Relaxed structures: amorphous SiO2/HfO2 with an oxide layer of 75% Tb and 25% Po

Each slab has the added oxide between SiO2 below and HfO2 above. Learned potentials melted, quenched and relaxed it. DFT then relaxed only its middle, for up to 12 steps.

A slab (Hf24O109Po2Si24Tb6), relaxed in r2SCAN:
165
Lattice="10.5 0 0 0 10.5 0 0 0 30" pbc="T T F"
O 3.506 0.895 5.473
O 6.03 0.002 5.601
O 0.724 1.404 5.624
O 8.492 1.073 5.701
O 3.828 8.836 5.912
Si 4.524 10.298 6.137
Si 2.151 1.126 6.356
Si 7.138 0.727 6.546
Si 9.848 1.529 6.481
O 7.426 4.479 6.53
O 1.508 7.546 6.474
O 4.62 3.964 6.586
O 1.972 4.996 6.683
O 9.909 5.659 6.764
O 9.697 3.078 6.887
Si 2.565 8.672 6.957
O 6.497 2.115 7.117
Si 0.924 6.165 7.148
O 1.912 10.171 7.078
Si 6.124 3.7 7.189
Si 8.919 4.444 7.236
O 2.488 2.455 7.252
Si 3.104 3.962 7.253
O 7.571 10.186 7.73
O 4.598 0.019 7.775
O 9.974 0.565 7.794
O 3.237 8.404 8.431
Si 8.942 10.105 8.612
O 6.092 4.233 8.732
O 3.309 4.565 8.718
O 0.801 6.593 8.717
O 9.435 8.549 8.847
O 8.658 4.427 8.854
Si 4.135 9.627 9.059
Si 0.144 7.768 9.637
Si 7.363 4.075 9.748
O 5.348 8.955 9.849
O 1.073 9.025 10.02
O 3.25 0.003 10.096
O 8.594 0.175 10.088
O 7.361 2.509 10.151
Si 3.675 5.088 10.216
O 4.682 6.361 10.272
O 1.062 1.229 10.52
O 0.403 3.893 10.735
Si 1.777 10.259 10.813
O 10.378 6.731 10.874
O 2.342 5.622 11.032
Si 5.294 7.75 10.954
Si 8.033 1.333 11.055
O 7.34 4.945 11.082
O 6.891 7.502 11.207
O 4.241 3.941 11.263
Si 0.752 5.41 11.326
Si 0.4 2.404 11.398
O 9.372 1.942 11.79
O 6.874 0.936 12.11
Si 7.322 6.219 12.096
Po 4.999 1.933 12.201
O 4.465 8.133 12.264
O 1.852 9.893 12.338
O 1.097 2.467 12.87
O 0.529 5.337 12.916
O 8.682 6.475 12.915
O 6.177 6.088 13.223
Tb 4.244 5.041 13.394
O 3.434 1.25 13.568
O 5.644 3.149 13.566
O 8.802 3.947 13.562
Si 9.573 5.337 13.701
Tb 3.136 9.007 13.844
O 8.867 0.086 14.01
Si 2.234 2.268 14.093
Tb 9.587 2.092 14.291
O 2.839 3.695 14.461
O 3.445 6.808 14.62
Tb 6.176 7.556 14.986
O 5.108 9.423 14.982
O 1.17 1.622 15.185
O 9.875 5.693 15.217
Si 9.181 9.573 15.177
O 8.226 8.284 15.394
O 0.238 9.043 15.358
O 5.329 5.154 15.523
O 2.71 9.755 15.896
Tb 6.45 3.283 15.975
O 8.676 2.807 16.197
O 5.342 1.562 16.331
Po 3.581 5.916 16.475
Tb 10.144 7.178 16.621
O 9.24 10.483 16.61
Hf 1.126 0.116 16.707
Hf 4.52 10.38 16.688
O 4.955 7.388 16.928
O 1.806 7.065 17.192
O 2.723 1.19 17.511
O 6.299 9.611 17.837
Hf 9.082 3.121 18.09
O 8.635 8.011 18.149
O 7.002 3.703 18.169
O 9.143 5.504 18.255
O 0.809 9.333 18.326
Hf 8.202 10.101 18.305
O 0.46 3.911 18.408
O 3.377 4.017 18.429
O 0.159 1.382 18.453
O 3.745 9.383 18.556
Hf 1.972 2.605 18.764
O 7.982 1.503 18.853
Hf 5.503 8.021 18.914
Hf 2.21 7.917 18.976
Si 8.379 6.703 19.106
O 3.951 6.768 19.247
O 6.799 6.615 19.328
O 5.314 1.395 19.873
Hf 6.741 2.829 19.924
O 1.604 6.287 19.957
Hf 3.508 5.01 20.143
Hf 10.483 5.087 20.126
O 9.078 9.82 20.091
Hf 0.439 10.475 20.073
Hf 3.933 0.116 20.238
O 2.167 1.19 20.22
O 8.848 3.611 20.379
O 9.264 6.678 20.443
O 1.848 3.818 20.608
O 5.235 3.994 20.601
O 5.246 9.031 20.619
O 1.896 9.111 20.628
O 7.104 5.08 22.249
O 0.115 5.081 22.253
O 3.6 5.081 22.253
O 0.113 10.332 22.257
O 3.608 10.33 22.261
O 7.112 10.331 22.262
O 0.108 7.806 22.448
O 7.109 7.805 22.445
O 0.114 2.554 22.455
O 3.611 2.554 22.453
O 7.116 2.555 22.451
O 3.607 7.805 22.454
Hf 1.862 3.672 22.741
Hf 5.361 3.671 22.735
Hf 8.865 3.669 22.738
Hf 1.857 8.922 22.741
Hf 5.359 8.922 22.745
Hf 8.86 8.922 22.741
Hf 0.114 1.083 23.845
Hf 3.613 1.085 23.844
Hf 7.114 1.088 23.844
Hf 0.108 6.336 23.838
Hf 3.605 6.333 23.838
Hf 7.107 6.335 23.834
O 1.858 5.042 24.215
O 5.355 5.042 24.204
O 8.858 5.044 24.205
O 1.86 10.291 24.216
O 5.362 10.292 24.218
O 8.867 10.292 24.214
O 1.864 2.234 24.271
O 5.365 2.234 24.264
O 8.863 2.235 24.271
O 1.854 7.485 24.268
O 5.359 7.482 24.266
O 8.855 7.484 24.265

A slab (Hf24O109Po2Si24Tb6), relaxed in r2SCAN:
165
Lattice="10.5 0 0 0 10.5 0 0 0 29" pbc="T T F"
O 4.682 3.587 5.142
O 3.889 1.062 5.226
O 5.248 6.187 5.219
O 7.399 4.626 5.254
O 4.439 8.883 5.316
O 2.062 2.992 5.579
Si 5.783 4.693 5.637
O 0.279 1.008 5.659
O 9.86 3.636 5.83
Si 3.622 2.554 5.865
O 8.658 9.953 5.915
O 9.553 6.292 5.988
Si 5.192 7.603 6.014
Si 4.602 10.347 6.023
O 6.201 0.14 6.191
Si 0.587 2.57 6.151
Si 8.778 4.847 6.154
O 6.732 8.081 6.291
O 0.325 8.695 6.426
Si 10.162 10.208 6.456
Si 7.301 9.563 6.694
Si 10.303 7.266 7.079
O 5.727 4.439 7.23
O 4.367 7.405 7.384
O 3.867 2.398 7.485
O 4.069 10.345 7.569
O 8.222 4.952 7.701
O 1.017 6.368 7.695
O 0.714 2.523 7.766
O 10.142 0.188 8.01
O 9.318 7.638 8.324
O 7.586 9.566 8.296
Si 6.739 4.906 8.387
Si 4.22 1.172 8.511
Si 10.347 1.604 8.777
O 3.223 5.742 8.947
O 6.026 6.24 8.949
Si 4.479 6.776 8.858
Si 1.655 6.149 9.146
O 5.619 1.547 9.206
Si 8.536 8.701 9.304
O 9.066 2.317 9.427
O 6.71 3.863 9.606
O 3.28 0.704 9.729
O 0.83 4.944 9.893
O 0.769 1.223 10.048
O 4.37 7.807 10.083
O 1.56 7.361 10.234
O 9.46 9.686 10.226
O 2.552 3.102 10.293
Si 5.976 2.628 10.376
O 7.696 7.94 10.501
Si 2.247 1.538 10.585
Si 8.704 2.559 11.008
Si 1.736 4.253 11.039
O 7.194 1.966 11.261
O 4.862 2.969 11.433
O 8.889 4.006 11.598
O 2.619 5.445 11.72
Si 4.607 7.604 11.685
Si 9.467 10.258 11.743
Si 1.896 6.97 11.807
O 9.426 1.382 11.937
Si 7.247 8.416 12.005
O 5.248 6.233 12.147
O 5.664 8.782 12.116
O 2.292 1.248 12.172
O 0.955 3.559 12.277
O 7.968 9.861 12.349
O 3.121 7.901 12.366
O 0.126 9.596 12.624
O 0.594 6.808 12.685
Tb 9.296 5.661 12.926
Tb 4.745 4.351 13.077
Si 1.689 2.389 13.18
O 7.78 7.409 13.156
Tb 7.472 1.435 13.839
O 6.62 3.462 13.895
O 2.938 3.061 13.958
O 0.549 1.71 14.059
Po 0.38 9.613 14.72
O 6.229 10.361 14.673
O 9.123 0.025 14.924
O 9.492 4.875 14.921
Po 4.348 9.706 14.952
O 5.199 7.92 15.207
O 9.873 7.857 15.24
Tb 7.535 8.455 15.268
O 4.5 4.718 15.388
Hf 10.289 2.243 15.835
Tb 7.382 4.332 15.776
O 8.155 2.213 15.947
O 4.232 1.439 15.97
Hf 3.237 3.237 16.047
O 1.23 3.485 16.128
O 7.715 6.578 16.284
O 0.972 0.634 16.363
Hf 10.427 6.186 16.429
O 1.823 6.57 16.39
Tb 4.071 6.411 16.833
O 3.771 9.441 16.877
O 9.32 4.773 17.645
O 6.482 9.976 17.616
O 3.234 4.44 17.675
O 6.439 4.698 17.761
Hf 4.517 0.575 17.903
O 9.936 2.142 17.858
O 9.51 10.156 17.876
Hf 7.926 0.987 18.102
O 9.779 7.284 18.061
O 2.904 1.757 18.342
O 5.931 1.975 18.26
Hf 7.749 6.266 18.302
O 5.749 7.241 18.328
Hf 0.933 0.846 18.42
Hf 9.762 3.657 19.345
Hf 2.567 3.649 19.419
Hf 6.279 3.594 19.407
Hf 9.598 8.829 19.36
Hf 6.221 8.864 19.378
O 8.06 2.428 19.473
O 0.883 2.368 19.706
O 7.894 7.705 19.701
O 4.642 10.135 19.708
O 0.976 4.86 19.785
O 0.831 9.926 19.773
O 7.915 10.21 19.811
O 4.459 4.385 19.918
O 7.949 4.904 19.883
O 2.702 3.636 21.518
O 6.201 3.635 21.518
O 9.696 3.637 21.521
O 2.712 8.886 21.515
O 6.213 8.885 21.519
O 9.707 8.888 21.515
O 2.704 0.915 21.708
O 6.206 0.914 21.715
O 9.704 0.918 21.712
O 2.706 6.164 21.712
O 6.208 6.165 21.715
O 9.707 6.165 21.713
Hf 0.955 5.051 22.001
Hf 4.455 5.052 21.999
Hf 7.955 5.05 22.003
Hf 0.954 10.303 21.994
Hf 4.455 10.301 21.998
Hf 7.956 10.301 22.002
Hf 2.702 2.387 23.102
Hf 6.202 2.389 23.104
Hf 9.702 2.388 23.105
Hf 2.708 7.639 23.1
Hf 6.21 7.638 23.105
Hf 9.709 7.638 23.102
O 0.954 1.24 23.525
O 4.45 1.243 23.524
O 7.953 1.241 23.529
O 0.947 3.683 23.475
O 4.451 3.686 23.476
O 7.945 3.683 23.479
O 0.959 6.492 23.529
O 4.457 6.495 23.524
O 7.959 6.491 23.53
O 0.958 8.934 23.468
O 4.46 8.937 23.476
O 7.961 8.934 23.478

A slab (Hf24O109Po2Si24Tb6), relaxed in r2SCAN:
165
Lattice="10.5 0 0 0 10.5 0 0 0 29" pbc="T T F"
O 6.337 0.711 5.146
O 6.951 3.549 5.076
O 4.456 2.57 5.447
O 8.089 6.135 5.402
O 9.718 8.455 5.459
Si 6.037 2.273 5.588
O 7.079 8.586 5.628
O 1.895 8.942 5.61
O 0.237 0.528 5.753
Si 7.242 4.876 6.049
Si 8.378 7.651 5.994
O 2.039 2.406 6.083
O 3.613 6.975 6.138
Si 0.393 9.435 6.052
O 4.548 9.423 6.118
Si 6.135 9.835 6.068
O 5.799 5.492 6.442
Si 3.227 8.515 6.465
O 9.952 2.892 6.574
Si 0.662 1.818 6.659
Si 3.451 2.865 6.702
O 3.433 4.455 6.985
Si 4.321 5.8 7.008
O 6.229 2.314 7.185
O 8.01 4.345 7.393
O 8.595 7.397 7.581
O 6.647 10.227 7.565
O 0.296 9.447 7.665
Si 8.977 3.139 7.857
O 2.76 8.645 8.039
O 3.767 2.085 8.12
Si 6.831 1.205 8.186
O 0.946 1.65 8.27
O 8.358 1.677 8.288
O 4.397 6.359 8.505
Si 1.286 8.733 8.727
O 0.512 7.299 8.903
Si 9.365 7.278 9.018
O 9.864 3.648 9.071
Si 4.678 2.424 9.44
O 5.886 1.307 9.518
O 5.463 3.844 9.51
Si 0.569 0.818 9.646
O 1.41 9.93 9.848
O 8.831 8.499 9.887
O 1.757 4.217 10.034
O 9.114 6.018 9.954
O 9.562 0.415 10.057
Si 4.325 6.415 10.117
Si 0.34 3.574 10.303
O 3.678 2.452 10.709
O 7.638 4.152 10.684
O 5.895 6.257 10.682
O 3.475 7.666 10.665
O 0.734 2.023 10.769
Si 6.074 4.551 10.89
O 3.796 5.118 10.912
Si 8.996 9.694 10.943
Si 2.888 3.825 11.193
Si 8.728 5.18 11.283
O 7.488 9.922 11.428
O 10.056 4.205 11.605
O 9.934 9.263 12.182
Si 3.372 8.064 12.294
O 5.743 4.061 12.363
O 8.175 5.983 12.547
O 2.251 3.595 12.618
Tb 6.715 7.942 12.606
O 1.962 8.802 12.575
O 4.716 8.872 12.595
Po 6.685 1.015 12.737
O 8.565 1.632 13.143
O 3.356 6.691 13.144
Tb 0.509 2.397 13.166
Si 0.64 9.392 13.304
O 0.882 0.41 13.736
O 6.823 9.913 13.944
Tb 6.484 4.793 14.338
O 6.207 2.236 14.451
O 6.218 7.065 14.465
O 0.182 8.514 14.601
Hf 3.241 5.965 14.946
O 10.246 3.146 15.012
O 4.622 4.659 15.283
O 1.379 5.454 15.289
Tb 8.46 1.633 15.429
Po 9.894 5.118 15.513
Tb 5.602 8.957 15.695
O 7.898 3.849 15.949
O 4.115 0.125 16.006
Hf 5.079 1.898 16.103
Si 10.01 8.758 16.099
O 3.571 7.502 16.165
O 9.217 10.166 16.168
O 6.679 0.552 16.419
O 3.277 2.689 16.447
O 9.095 7.446 16.44
O 0.719 8.811 17.219
Tb 2.358 0.313 17.377
O 9.833 4.806 17.491
O 6.72 8.728 17.569
O 6.122 2.663 17.71
O 1.099 2.138 17.85
O 1.961 5.371 18.024
O 7.047 5.571 17.972
Hf 7.632 0.01 18.123
O 8.818 1.78 18.076
Hf 7.971 3.74 18.106
Hf 2.82 7.308 18.084
Hf 2.697 3.433 18.178
Hf 7.997 7.374 18.324
O 2.571 9.136 18.74
O 3.66 1.494 18.754
O 4.474 6.839 18.804
O 9.001 9.3 18.88
O 4.268 3.991 19.335
O 9.714 6.992 19.295
Hf 0.343 5.372 19.405
Hf 0.442 8.84 19.412
Hf 10.475 2.086 19.465
Hf 5.674 5.538 19.544
Hf 5.329 2.154 19.551
O 9.397 3.856 19.638
O 6.646 0.555 19.743
O 0.846 0.273 19.822
O 1.452 3.579 19.939
O 6.791 3.706 19.934
O 1.583 7.111 19.91
O 6.938 7.095 20.015
O 0.295 1.968 21.602
O 5.544 1.969 21.609
O 0.295 5.469 21.604
O 5.544 5.468 21.61
O 0.296 8.968 21.605
O 5.545 8.968 21.609
O 2.822 1.963 21.805
O 8.07 1.964 21.805
O 2.823 5.464 21.803
O 8.071 5.465 21.804
O 2.824 8.964 21.801
O 8.073 8.963 21.805
Hf 1.711 0.213 22.088
Hf 6.96 0.212 22.094
Hf 1.71 3.714 22.087
Hf 6.959 3.714 22.093
Hf 1.71 7.213 22.087
Hf 6.959 7.214 22.093
Hf 4.295 1.962 23.194
Hf 9.548 1.963 23.188
Hf 4.294 5.463 23.193
Hf 9.547 5.463 23.189
Hf 4.295 8.962 23.192
Hf 9.548 8.962 23.191
O 0.342 0.217 23.561
O 3.15 0.213 23.616
O 5.591 0.215 23.566
O 8.402 0.213 23.617
O 0.342 3.715 23.56
O 3.15 3.714 23.615
O 5.591 3.715 23.567
O 8.402 3.714 23.615
O 0.343 7.216 23.562
O 3.149 7.213 23.614
O 5.591 7.216 23.567
O 8.402 7.213 23.618

A slab (Hf24O109Po2Si24Tb6), relaxed in r2SCAN:
165
Lattice="10.5 0 0 0 10.5 0 0 0 29" pbc="T T F"
O 7.549 8.555 5.056
O 9.002 6.321 5.237
O 10.416 8.448 5.192
O 5.518 10.246 5.4
O 6.22 2.295 5.587
Si 8.935 7.883 5.596
O 3.552 1.296 5.697
O 8.865 1.651 5.78
O 2.024 6.709 5.849
O 2.268 9.375 5.809
O 0.997 1.225 5.925
O 8.237 4.099 6.047
O 0.493 4.634 5.995
Si 5.123 1.172 6.077
Si 1.264 8.144 6.096
Si 6.49 9.203 6.134
Si 2.34 0.419 6.331
Si 7.66 2.62 6.299
Si 9.44 5.14 6.265
Si 1.809 5.321 6.716
Si 10.136 1.412 6.75
O 3.163 4.462 7.018
O 5.609 8.139 6.99
O 8.773 8.165 7.205
O 7.305 10.165 7.183
O 9.89 0.076 7.628
O 0.75 8.021 7.645
O 5.156 1.197 7.715
O 9.471 5.821 7.743
O 10.246 2.674 7.779
O 2.434 0.303 7.941
O 7.465 2.416 7.903
Si 8.641 9.618 7.907
O 1.423 5.681 8.269
O 5.323 3.706 8.415
Si 4.047 4.688 8.41
O 4.529 6.225 8.421
Si 0.167 6.698 8.441
Si 5.025 7.752 8.466
Si 6.013 2.256 8.612
O 3.753 8.69 8.882
Si 2.7 9.869 9.255
Si 9.883 2.919 9.352
O 8.376 9.354 9.483
O 6.135 7.97 9.559
O 8.627 3.911 9.717
O 3.256 4.271 9.743
O 0.006 6.989 9.986
O 1.28 9.477 10.002
O 0.755 3.464 10.075
O 6.501 2.101 10.16
O 9.237 1.709 10.277
Si 7.428 8.382 10.39
Si 1.955 4.326 10.613
Si 7.947 2.708 10.68
O 3.292 10.393 10.701
O 8.11 6.989 10.816
Si 9.646 6.993 11.394
Si 2.083 9.478 11.489
O 6.981 9.157 11.755
O 2.204 7.947 11.897
O 9.982 5.545 12.002
O 2.138 4.794 12.067
O 7.941 3.185 12.208
O 9.751 8.219 12.41
O 4.752 7.647 12.545
O 4.962 10.387 12.735
O 5.299 2.632 12.801
Si 5.664 8.911 12.763
O 1.697 10.295 12.849
Po 10.277 4.083 13.37
Tb 2.907 6.642 13.384
Si 5.594 1.166 13.494
Po 6.427 4.271 13.454
O 7.181 0.965 13.901
Tb 8.581 9.337 13.906
O 6.463 8.768 14.181
O 8.598 4.802 14.382
Si 1.542 9.813 14.412
O 0.942 5.234 14.509
O 5.206 5.662 14.732
O 2.053 8.287 14.728
O 10.475 10.144 14.776
O 4.966 1.161 14.986
O 0.613 2.691 14.984
O 6.295 3.416 15.241
O 2.221 0.32 15.493
O 8.632 7.548 15.644
Hf 6.962 1.478 15.996
Tb 5.949 7.663 15.984
O 2.964 5.503 16.072
O 8.324 10.437 16.102
Hf 10.204 1.25 16.234
Hf 8.817 5.678 16.235
O 8.671 2.484 16.251
Hf 1.522 4.007 16.26
O 3.354 2.956 16.517
Hf 4.844 4.517 16.492
Hf 3.771 0.856 16.618
O 4.297 8.942 16.621
O 6.957 5.608 16.926
Tb 2.587 7.54 16.909
O 0.057 5.234 17.133
O 5.728 0.603 17.356
Tb 9.015 8.818 17.481
O 0.685 2.605 17.596
O 5.832 3.161 17.655
O 0.63 7.991 17.661
O 10.451 0.002 17.853
O 6.848 8.308 17.919
O 4.807 6.152 17.991
O 3.017 0.248 18.386
O 8.799 6.578 18.476
O 2.225 5.915 18.72
Hf 6.797 6.411 18.883
O 8.432 2.537 19.046
Tb 5.093 9.678 19.004
Hf 0.264 6.333 19.086
O 3.13 8.342 19.194
Hf 1.388 9.778 19.153
Hf 6.541 2.747 19.417
Hf 10.326 2.639 19.456
Hf 3.776 6.587 19.732
O 5.909 0.997 20.038
O 0.365 4.467 19.973
O 6.175 4.697 19.968
O 5.65 7.67 20.029
O 0.768 0.987 20.066
O 0.569 8.07 20.076
O 4.488 2.751 21.671
O 9.741 2.755 21.661
O 4.49 6.248 21.671
O 9.741 6.247 21.661
O 4.494 9.748 21.669
O 9.744 9.747 21.661
O 1.768 2.743 21.863
O 7.015 2.747 21.866
O 1.768 6.243 21.865
O 7.017 6.246 21.866
O 1.771 9.744 21.86
O 7.018 9.746 21.862
Hf 0.658 0.992 22.145
Hf 0.655 4.494 22.148
Hf 0.658 7.992 22.146
Hf 5.905 0.996 22.155
Hf 5.903 4.497 22.156
Hf 5.906 7.997 22.154
Hf 8.493 2.746 23.248
Hf 8.494 6.244 23.25
Hf 8.494 9.745 23.247
Hf 3.239 2.742 23.255
Hf 3.24 6.242 23.255
Hf 3.241 9.742 23.252
O 4.536 0.996 23.626
O 9.788 0.998 23.615
O 4.534 4.497 23.629
O 9.787 4.498 23.622
O 4.536 7.995 23.626
O 9.788 7.995 23.617
O 2.094 0.991 23.676
O 7.349 0.995 23.676
O 2.093 4.491 23.678
O 7.346 4.496 23.679
O 2.094 7.994 23.677
O 7.348 7.997 23.677

A slab (Hf24O109Po2Si24Tb6), relaxed in r2SCAN:
165
Lattice="10.5 0 0 0 10.5 0 0 0 29" pbc="T T F"
O 5.884 4.93 5.126
O 6.747 2.186 5.213
O 7.482 9.965 5.279
O 4.007 6.961 5.411
O 6.456 7.503 5.424
O 4.28 2.982 5.575
O 2.08 8.963 5.619
O 2.395 1.121 5.695
O 1.597 6.34 5.748
Si 5.82 3.424 5.782
O 1.711 3.65 5.779
Si 5.43 6.338 5.854
Si 7.099 0.85 6.079
Si 2.645 7.499 6.1
O 8.898 7.745 6.137
Si 7.484 8.54 6.09
Si 2.865 2.581 6.215
O 9.919 5.189 6.198
Si 1.023 4.974 6.39
Si 1.762 10.338 6.449
O 0.201 0.15 6.779
O 5.765 0.5 6.979
Si 9.241 6.435 7.027
O 8.332 1.097 7.099
O 6.34 3.605 7.323
O 5.428 6.012 7.469
O 7.07 8.876 7.638
O 7.943 5.783 7.719
O 2.886 7.628 7.705
O 3.097 2.569 7.815
Si 9.657 0.679 7.909
O 2.472 10.2 7.893
O 1.308 4.886 7.992
Si 6.574 5.019 8.106
O 10.321 6.966 8.149
Si 6.027 9.979 8.229
Si 3.154 8.936 8.627
O 10.076 2.051 8.704
O 4.735 9.194 8.757
Si 0.499 5.778 9.08
O 10.215 10.123 9.151
Si 2.856 2.393 9.415
O 6.732 0.187 9.48
O 6.364 4.988 9.678
O 1.901 1.186 9.843
O 9.952 4.857 9.9
O 1.712 6.289 10.026
O 2.252 9.044 9.975
O 4.33 2.163 10.091
Si 1.12 10.274 10.082
O 2.249 3.685 10.173
Po 9.324 2.865 10.464
Si 2.39 5.114 10.897
O 3.998 5.362 10.991
Si 7.08 0.116 11.076
Si 5.58 5.062 11.089
O 8.511 0.847 11.261
Si 4.99 2.217 11.564
O 0.694 10.319 11.628
O 5.922 3.572 11.68
O 5.894 0.927 11.831
O 7.211 9.172 11.774
O 0.127 2.654 11.872
O 10.303 7.368 11.935
O 6.248 6.135 12.095
O 1.521 5.151 12.294
Tb 9.42 9.299 12.361
O 3.915 2.279 12.76
Si 0.222 6.134 12.826
Po 5.237 7.887 13.158
Tb 1.119 1.279 13.408
O 9.376 5.457 13.496
O 3.856 6.52 13.536
O 2.715 10.375 13.919
Tb 7.115 5.071 14.011
O 10.002 10.489 14.075
O 1.004 6.571 14.216
Si 4.26 2.685 14.355
O 5.512 3.664 14.464
Hf 2.619 5.397 14.627
O 6.44 7.171 14.568
O 2.821 3.363 14.689
O 4.935 9.196 14.967
Si 3.728 10.343 15.142
O 4.455 1.33 15.247
O 0.554 4.538 15.729
Hf 9.922 6.281 15.662
O 8.004 9.227 15.667
O 0.464 1.781 15.779
O 8.057 5.454 15.863
O 10.46 8.168 15.857
Hf 9.919 9.979 16.049
O 3.296 5.866 16.282
Hf 6.419 8.581 16.436
Si 0.077 3.178 16.507
O 3.047 10.034 16.563
O 9.094 3.255 17.186
O 9.621 6.298 17.617
O 6.145 10.226 17.597
O 8.982 0.071 17.704
O 6.701 6.936 17.732
O 0.863 10.112 17.794
Tb 2.344 1.409 17.895
O 1.01 3.267 17.868
O 6.539 3.624 17.882
Tb 7.545 1.609 17.974
Hf 7.883 5.183 17.959
Tb 2.545 4.987 18.133
O 1.549 6.997 18.1
Hf 2.421 8.775 18.221
O 3.753 2.994 18.357
O 4.357 8.211 18.477
O 3.361 10.481 19.174
Hf 5.268 3.575 19.438
O 4.194 5.362 19.436
Hf 10.479 6.844 19.437
Hf 5.253 10.176 19.438
O 9.167 4.931 19.541
Hf 5.522 6.891 19.465
O 9.348 8.482 19.539
Hf 10.129 10.295 19.454
Hf 10.299 3.258 19.615
O 9.021 1.696 19.656
O 6.11 1.572 19.759
O 1.147 1.582 19.888
O 6.659 5.2 19.889
O 1.202 5.032 19.975
O 6.411 8.635 20.046
O 1.359 8.673 19.975
O 0.063 3.356 21.613
O 5.314 3.355 21.607
O 0.065 6.854 21.603
O 5.316 6.856 21.601
O 0.067 10.368 21.603
O 5.318 10.366 21.605
O 2.588 3.355 21.807
O 7.839 3.359 21.81
O 2.588 6.852 21.791
O 7.839 6.86 21.798
O 2.592 10.359 21.794
O 7.842 10.362 21.801
Hf 1.472 1.606 22.093
Hf 6.723 1.61 22.095
Hf 1.471 5.103 22.092
Hf 6.724 5.108 22.09
Hf 1.476 8.606 22.08
Hf 6.726 8.61 22.088
Hf 4.059 3.353 23.19
Hf 9.307 3.358 23.196
Hf 4.056 6.853 23.18
Hf 9.308 6.859 23.185
Hf 4.058 10.355 23.184
Hf 9.311 10.36 23.188
O 0.099 8.61 23.547
O 0.1 1.605 23.567
O 2.908 1.601 23.619
O 5.347 1.607 23.564
O 8.16 1.608 23.624
O 0.098 5.11 23.564
O 2.909 5.109 23.616
O 5.347 5.107 23.556
O 8.158 5.114 23.618
O 2.909 8.603 23.605
O 5.347 8.607 23.552
O 8.16 8.609 23.616
